Relaxed crystal structures

Y7Ni4Sb3Te6 (P31m), relaxed in r2SCAN+rVV10:
{"group": "P31m", "cell": {"a": 7.66, "c": 10.762}, "sites": [["Y", "1a", 0, 0, 0], ["Te", "3c", 0.3349, 0, 0.1549], ["Y", "3c", 0.667, 0, 0.3093], ["Ni", "3c", 0.3304, 0, 0.4143], ["Sb", "1a", 0, 0, 0.4915], ["Sb", "2b", "1/3", "2/3", 0.4823], ["Y", "3c", 0.3514, 0, 0.6643], ["Ni", "1a", 0, 0, 0.7299], ["Te", "3c", 0.6833, 0, 0.8264]]}

La7Ni4Sb3Te6 (P31m), relaxed in r2SCAN+rVV10:
{"group": "P31m", "cell": {"a": 7.999, "c": 11.393}, "sites": [["La", "1a", 0, 0, 0], ["Te", "3c", 0.333, 0, 0.1608], ["La", "3c", 0.6667, 0, 0.3128], ["Ni", "3c", 0.3299, 0, 0.4278], ["Sb", "1a", 0, 0, 0.4964], ["Sb", "2b", "1/3", "2/3", 0.481], ["La", "3c", 0.3529, 0, 0.6641], ["Ni", "1a", 0, 0, 0.7259], ["Te", "3c", 0.6934, 0, 0.8227]]}

La11Ni8Sb11 (C2), relaxed in r2SCAN+rVV10:
{"group": "C2", "cell": {"a": 14.64, "b": 6.551, "c": 16.671, "beta": 105.36}, "sites": [["Ni", "4c", 0.2274, 0.5, 0.0908], ["Ni", "4c", 0.4545, -0.0008, 0.1819], ["Ni", "4c", 0.6826, 0.503, 0.2729], ["Ni", "4c", 0.1375, 0.5008, 0.4541], ["La", "4c", 0.8724, 0.7688, 0.0417], ["La", "4c", 0.0855, 0.2322, 0.1275], ["La", "4c", 0.3239, 0.7331, 0.2375], ["La", "4c", 0.5375, 0.2696, 0.3196], ["La", "4c", 0.7804, 0.774, 0.4035], ["La", "2b", 0, 0.2272, 0.5], ["Sb", "4c", 0.8545, 0.2703, 0.0499], ["Sb", "4c", 0.097, 0.7294, 0.146], ["Sb", "4c", 0.3128, 0.2317, 0.2165], ["Sb", "4c", 0.5539, 0.7703, 0.3165], ["Sb", "4c", 0.7654, 0.2759, 0.4147], ["Sb", "2b", 0, 0.7151, 0.5]]}

Hf9Co6Sb10 (P-4), relaxed in r2SCAN+rVV10:
{"group": "P-4", "cell": {"a": 9.388, "c": 5.94}, "sites": [["Hf", "4h", 0.3906, 0.1951, 0.0141], ["Hf", "4h", 0.289, 0.9034, 0.4989], ["Hf", "1d", 0.5, 0.5, 0.5], ["Sb", "4h", 0.2964, 0.9015, -0.0015], ["Sb", "4h", 0.4023, 0.1991, 0.5078], ["Sb", "1b", 0, 0, 0.5], ["Sb", "1c", 0.5, 0.5, 0], ["Co", "4h", 0.5994, 0.2987, 0.2518], ["Co", "2g", 0, 0.5, 0.2551]]}

Hf2NiSb2 (I-42d), relaxed in r2SCAN+rVV10:
{"group": "I-42d", "cell": {"a": 5.941, "c": 11.765}, "sites": [["Ni", "4a", 0, 0, 0], ["Hf", "8d", 0.2829, 0.25, 0.125], ["Sb", "8d", 0.761, 0.25, 0.125]]}

Sr3Nd8Ni8Sb8Te3 (Imm2), relaxed in r2SCAN+rVV10:
{"group": "Imm2", "cell": {"a": 4.567, "b": 51.008, "c": 6.493}, "sites": [["Sr", "2a", 0, 0, 0], ["Te", "2a", 0, 0, 0.4991], ["Sr", "4d", 0, 0.4532, -0.004], ["Te", "4d", 0, 0.4519, 0.4973], ["Nd", "4d", 0, 0.0923, -0.0603], ["Sb", "4d", 0, 0.0943, 0.4404], ["Ni", "4d", 0, 0.4044, 0.6981], ["Nd", "4d", 0, 0.3614, -0.0529], ["Sb", "4d", 0, 0.3625, 0.4467], ["Ni", "4d", 0, 0.1377, 0.705], ["Nd", "4d", 0, 0.1827, -0.0514], ["Sb", "4d", 0, 0.1832, 0.4488], ["Ni", "4d", 0, 0.3169, 0.6965], ["Nd", "4d", 0, 0.2722, -0.0526], ["Sb", "4d", 0, 0.2725, 0.4473], ["Ni", "4d", 0, 0.2275, 0.698]]}

Mo2SbAs3Te4 (P3m1), relaxed in r2SCAN+rVV10:
{"group": "P3m1", "cell": {"a": 7.23, "c": 11.903}, "sites": [["Mo", "1b", "1/3", "2/3", 0], ["Mo", "3d", 0.8336, 0.1664, -0.0022], ["Te", "1a", 0, 0, 0.1468], ["Te", "3d", 0.5009, 0.4991, 0.1471], ["Te", "1a", 0, 0, 0.8491], ["Te", "3d", 0.499, 0.501, 0.8502], ["Sb", "1b", "1/3", "2/3", 0.4209], ["As", "3d", 0.8376, 0.1624, 0.4353], ["Sb", "1c", "2/3", "1/3", 0.5648], ["As", "3d", 0.1623, 0.8377, 0.5504]]}

Th5Ni2Sb4Te4 (I-4), relaxed in r2SCAN+rVV10:
{"group": "I-4", "cell": {"a": 9.497, "c": 9.443}, "sites": [["Th", "2a", 0, 0, 0], ["Th", "8g", 0.3691, 0.752, 0.8811], ["Ni", "2b", 0, 0, 0.5], ["Ni", "2c", 0, 0.5, 0.25], ["Te", "8g", 0.0691, 0.8218, 0.7066], ["Sb", "8g", 0.3238, 0.0779, 0.9479]]}
